Relaxed surfaces of Al2ScInO6 (P21/m)

Miller indices refer to the conventional cell with roughly a = 12.7 Å, b = 3.1 Å, c = 5.9 Å, beta = 101.4°. A slab's termination, or an adsorbate's site, needn't be the most stable one. Unless it was free, the lattice is the bulk crystal's, which may come from another functional.

A (100) slab (4 Al, 2 In, 12 O and 2 Sc atoms), relaxed in r2SCAN:
20
Lattice="3.1372 0 0 0 5.8796 0 0 0 25.3375" pbc="T T F"
O 0.784 1.161 7.519
O 0.784 3.961 7.551
In 2.353 2.557 7.784
Al 0.784 5.509 8.408
O 2.353 5.527 9.311
O 2.353 2.527 9.926
Al 0.784 2.584 10.791
Sc 2.353 5.478 11.441
O 0.784 4.172 11.533
O 0.784 1.067 11.714
O 2.353 5.639 13.623
O 2.353 2.533 13.805
Sc 0.784 1.227 13.896
Al 2.353 4.122 14.547
O 0.784 4.179 15.412
O 0.784 1.178 16.027
Al 2.353 1.197 16.93
In 0.784 4.149 17.553
O 2.353 2.745 17.787
O 2.353 5.545 17.818

A (100) slab with F added as an adsorbate (8 Al, 1 F, 4 In, 24 O and 4 Sc atoms, net moment 1 μB), relaxed in r2SCAN with the first 26 atoms held:
41
Lattice="-6.2744 0 0 -3.1372 -5.8796 0 0 0 25.3375" pbc="T T F"
O -8.627 -4.719 6.269
O -5.49 -4.719 6.269
O -5.49 -1.919 6.301
O -2.353 -1.919 6.301
In -7.059 -3.323 6.534
In -3.922 -3.323 6.534
Al -5.49 -0.371 7.158
Al -2.353 -0.371 7.158
O -3.922 -0.352 8.061
O -0.784 -0.352 8.061
O -7.059 -3.353 8.676
O -3.922 -3.353 8.676
Al -5.49 -3.296 9.541
Al -2.353 -3.296 9.541
Sc -3.922 -0.401 10.191
Sc -0.784 -0.401 10.191
O -5.49 -1.707 10.283
O -2.353 -1.707 10.283
O -8.627 -4.813 10.464
O -5.49 -4.813 10.464
O -3.922 -0.241 12.373
O -0.784 -0.241 12.373
Sc -8.627 -4.652 12.646
Sc -5.49 -4.652 12.646
O -7.059 -3.346 12.555
O -3.922 -3.346 12.555
Al -7.061 -1.755 13.292
Al -3.919 -1.755 13.293
O -5.49 -1.651 14.135
O -2.352 -1.717 14.13
O -5.493 -4.734 14.758
O -8.626 -4.731 14.927
Al -6.88 -4.701 15.952
Al -4.108 -4.702 15.952
In -5.491 -1.864 16.281
In -2.353 -1.613 16.274
O -7.18 -3.066 16.43
O -3.801 -3.065 16.417
O -4.038 -0.427 16.546
O -0.668 -0.428 16.537
F -5.488 -4.652 17.229

A (100) slab with F added as an adsorbate (8 Al, 1 F, 4 In, 24 O and 4 Sc atoms, net moment 1 μB), relaxed in r2SCAN with the first 26 atoms held:
41
Lattice="-6.2744 0 0 -3.1372 -5.8796 0 0 0 25.3375" pbc="T T F"
O -8.627 -4.719 6.269
O -5.49 -4.719 6.269
O -5.49 -1.919 6.301
O -2.353 -1.919 6.301
In -7.059 -3.323 6.534
In -3.922 -3.323 6.534
Al -5.49 -0.371 7.158
Al -2.353 -0.371 7.158
O -3.922 -0.352 8.061
O -0.784 -0.352 8.061
O -7.059 -3.353 8.676
O -3.922 -3.353 8.676
Al -5.49 -3.296 9.541
Al -2.353 -3.296 9.541
Sc -3.922 -0.401 10.191
Sc -0.784 -0.401 10.191
O -5.49 -1.707 10.283
O -2.353 -1.707 10.283
O -8.627 -4.813 10.464
O -5.49 -4.813 10.464
O -3.922 -0.241 12.373
O -0.784 -0.241 12.373
Sc -8.627 -4.652 12.646
Sc -5.49 -4.652 12.646
O -7.059 -3.346 12.555
O -3.922 -3.346 12.555
Al -7.062 -1.756 13.321
Al -3.917 -1.756 13.32
O -5.489 -1.713 14.159
O -2.353 -1.699 14.2
O -5.492 -4.75 14.75
O -8.628 -4.726 14.747
Al -7.067 -4.719 15.653
Al -3.916 -4.716 15.653
In -5.491 -1.753 16.308
O -7.033 -3.161 16.457
O -3.947 -3.16 16.459
O -3.942 -0.362 16.522
O -0.764 -0.361 16.517
In -2.352 -1.765 16.76
F -2.326 -1.877 18.746

A (100) slab with F added as an adsorbate (8 Al, 1 F, 4 In, 24 O and 4 Sc atoms, net moment 1 μB), relaxed in r2SCAN with the first 26 atoms held:
41
Lattice="-6.2744 0 0 -3.1372 -5.8796 0 0 0 25.3375" pbc="T T F"
O -8.627 -4.719 6.269
O -5.49 -4.719 6.269
O -5.49 -1.919 6.301
O -2.353 -1.919 6.301
In -7.059 -3.323 6.534
In -3.922 -3.323 6.534
Al -5.49 -0.371 7.158
Al -2.353 -0.371 7.158
O -3.922 -0.352 8.061
O -0.784 -0.352 8.061
O -7.059 -3.353 8.676
O -3.922 -3.353 8.676
Al -5.49 -3.296 9.541
Al -2.353 -3.296 9.541
Sc -3.922 -0.401 10.191
Sc -0.784 -0.401 10.191
O -5.49 -1.707 10.283
O -2.353 -1.707 10.283
O -8.627 -4.813 10.464
O -5.49 -4.813 10.464
O -3.922 -0.241 12.373
O -0.784 -0.241 12.373
Sc -8.627 -4.652 12.646
Sc -5.49 -4.652 12.646
O -7.059 -3.346 12.555
O -3.922 -3.346 12.555
Al -7.047 -1.755 13.321
Al -3.934 -1.76 13.316
O -5.489 -1.697 14.214
O -2.355 -1.694 14.173
O -8.618 -4.711 14.756
O -5.494 -4.719 14.763
Al -7.057 -4.758 15.623
Al -3.92 -4.656 15.659
In -2.381 -1.652 16.321
O -7.144 -3.143 16.364
O -3.899 -3.097 16.465
In -5.484 -1.696 16.45
O -0.796 -0.31 16.52
O -3.928 -0.29 16.633
F -6.297 -2.543 18.218

A (100) slab with F added as an adsorbate (8 Al, 1 F, 4 In, 24 O and 4 Sc atoms, net moment 1 μB), relaxed in r2SCAN with the first 26 atoms held:
41
Lattice="-6.2744 0 0 -3.1372 -5.8796 0 0 0 25.3375" pbc="T T F"
O -8.627 -4.719 6.269
O -5.49 -4.719 6.269
O -5.49 -1.919 6.301
O -2.353 -1.919 6.301
In -7.059 -3.323 6.534
In -3.922 -3.323 6.534
Al -5.49 -0.371 7.158
Al -2.353 -0.371 7.158
O -3.922 -0.352 8.061
O -0.784 -0.352 8.061
O -7.059 -3.353 8.676
O -3.922 -3.353 8.676
Al -5.49 -3.296 9.541
Al -2.353 -3.296 9.541
Sc -3.922 -0.401 10.191
Sc -0.784 -0.401 10.191
O -5.49 -1.707 10.283
O -2.353 -1.707 10.283
O -8.627 -4.813 10.464
O -5.49 -4.813 10.464
O -3.922 -0.241 12.373
O -0.784 -0.241 12.373
Sc -8.627 -4.652 12.646
Sc -5.49 -4.652 12.646
O -7.059 -3.346 12.555
O -3.922 -3.346 12.555
Al -3.876 -1.756 13.211
Al -7.078 -1.784 13.416
O -2.432 -1.568 14.132
O -5.401 -1.443 14.058
O -5.401 -4.675 14.793
O -8.602 -4.633 14.829
O -6.8 -2.632 15.251
Al -3.889 -4.561 15.73
Al -6.998 -4.446 15.704
In -2.284 -1.629 16.263
In -5.354 -1.393 16.252
O -3.95 -2.949 16.49
O -3.758 -0.153 16.568
O -0.744 -0.223 16.678
F -7.588 -3.553 17.206

A (100) slab (8 Al, 4 In, 24 O and 4 Sc atoms), relaxed in HSE06+D4 with the first 26 atoms held:
40
Lattice="-6.2744 0 0 -3.1372 -5.8796 0 0 0 25.3375" pbc="T T F"
O -8.627 -4.719 6.269
O -5.49 -4.719 6.269
O -5.49 -1.919 6.301
O -2.353 -1.919 6.301
In -7.059 -3.323 6.534
In -3.922 -3.323 6.534
Al -5.49 -0.371 7.158
Al -2.353 -0.371 7.158
O -3.922 -0.352 8.061
O -0.784 -0.352 8.061
O -7.059 -3.353 8.676
O -3.922 -3.353 8.676
Al -5.49 -3.296 9.541
Al -2.353 -3.296 9.541
Sc -3.922 -0.401 10.191
Sc -0.784 -0.401 10.191
O -5.49 -1.707 10.283
O -2.353 -1.707 10.283
O -8.627 -4.813 10.464
O -5.49 -4.813 10.464
O -3.922 -0.241 12.373
O -0.784 -0.241 12.373
Sc -8.627 -4.652 12.646
Sc -5.49 -4.652 12.646
O -7.059 -3.346 12.555
O -3.922 -3.346 12.555
Al -7.059 -1.76 13.278
Al -3.922 -1.76 13.278
O -5.49 -1.7 14.134
O -2.353 -1.7 14.134
O -8.627 -4.702 14.753
O -5.49 -4.702 14.753
Al -7.059 -4.681 15.649
Al -3.922 -4.681 15.649
In -5.49 -1.729 16.256
In -2.353 -1.729 16.256
O -7.059 -3.127 16.487
O -3.922 -3.127 16.487
O -3.922 -0.34 16.521
O -0.784 -0.34 16.521

A (100) slab with F added as an adsorbate (8 Al, 1 F, 4 In, 24 O and 4 Sc atoms, net moment 1 μB), relaxed in HSE06+D4 with the first 26 atoms held:
41
Lattice="-6.2744 0 0 -3.1372 -5.8796 0 0 0 25.3375" pbc="T T F"
O -8.627 -4.719 6.269
O -5.49 -4.719 6.269
O -5.49 -1.919 6.301
O -2.353 -1.919 6.301
In -7.059 -3.323 6.534
In -3.922 -3.323 6.534
Al -5.49 -0.371 7.158
Al -2.353 -0.371 7.158
O -3.922 -0.352 8.061
O -0.784 -0.352 8.061
O -7.059 -3.353 8.676
O -3.922 -3.353 8.676
Al -5.49 -3.296 9.541
Al -2.353 -3.296 9.541
Sc -3.922 -0.401 10.191
Sc -0.784 -0.401 10.191
O -5.49 -1.707 10.283
O -2.353 -1.707 10.283
O -8.627 -4.813 10.464
O -5.49 -4.813 10.464
O -3.922 -0.241 12.373
O -0.784 -0.241 12.373
Sc -8.627 -4.652 12.646
Sc -5.49 -4.652 12.646
O -7.059 -3.346 12.555
O -3.922 -3.346 12.555
Al -7.048 -1.757 13.301
Al -3.935 -1.762 13.297
O -2.355 -1.693 14.143
O -5.49 -1.699 14.186
O -8.618 -4.713 14.731
O -5.495 -4.718 14.742
Al -7.06 -4.759 15.591
Al -3.917 -4.658 15.626
O -7.147 -3.142 16.335
In -2.382 -1.65 16.268
O -3.898 -3.091 16.412
In -5.482 -1.695 16.388
O -0.796 -0.32 16.47
O -3.929 -0.298 16.584
F -6.317 -2.595 18.13
